Hexagonal AlNbCN from first principles

AlNbCN was derived from ScNbN2 (P63/mmc; itself a constructed crystal) by making a 2 + 2 superlattice of N and C (0001) planes (on the ordered crystal's own axes), then replacing Sc by Al.

We optimised the atoms and lattice with plane-wave r2SCAN in VASP, keeping the symmetry. We then ran RPA@r2SCAN (VASP) on the result. For comparison we relaxed it with PBEsol (VASP) and the machine-learned potential PET-MAD-S 1.6.

Computing times, on virtual CPUs of a shared Intel Xeon server
Method | k-points | One run
r2SCAN (VASP) | 13×13×3 | 2.1 min on 1 CPU
PBEsol (VASP) | 13×13×3 | 55 s on 1 CPU
TPSS (VASP) | 13×13×3 | 3 min on 1 CPU
RPA@r2SCAN (VASP) | n/a | 35 min on 16 CPUs
PET-MAD-S 1.6 | n/a | under 1 s on 1 CPU
One run is the wall time to compute the 8-atom cell from scratch, at fixed geometry with those k-points, plus any analysis of its bands, orbitals and charges, which differs between methods. The RPA's time for a cell covers about twenty starts of its program, on the primitive cell and several k-meshes, which count as one run.

The formation energy's elemental references include diamond-cubic C. The RPA's numerical error is about 5 meV per atom in a crystal with a clear gap and 15 in one without, or at times three times that, so it doesn't resolve smaller differences. The density of states is a broadened average over interpolated bands, and can be 20% or more from the value at the Fermi level itself.

data_AlNbCN
_symmetry_space_group_name_H-M 'P-6m2'
_symmetry_Int_Tables_number 187
_cell_length_a 3
_cell_length_b 3
_cell_length_c 10.214
_cell_angle_alpha 90
_cell_angle_beta 90
_cell_angle_gamma 120
loop_
_atom_site_label
_atom_site_fract_x
_atom_site_fract_y
_atom_site_fract_z
C1 0.3333 0.6667 0.367
N1 0.6667 0.3333 0.1342
Al1 0 0 0.253
Nb1 0.3333 0.6667 0
Nb2 0.6667 0.3333 0.5

Method | Formation energy (eV/atom) | Volume per atom (Å³) | Bulk modulus (GPa) | Density of states at E_F (states/eV per atom)
r2SCAN | −0.734 | 9.95 | n/a | 0.37
PBEsol | −0.677 | 9.86 | n/a | 0.44
RPA@r2SCAN | −0.650 | n/a | n/a | n/a
PET-MAD-S 1.6 | −0.763 | 9.91 | 242 | n/a

It has no band gap in r2SCAN, and the states at the Fermi level are mainly Nb d.

At 0 K, PET-MAD-S 1.6 finds no imaginary vibration in a supercell of 32 atoms.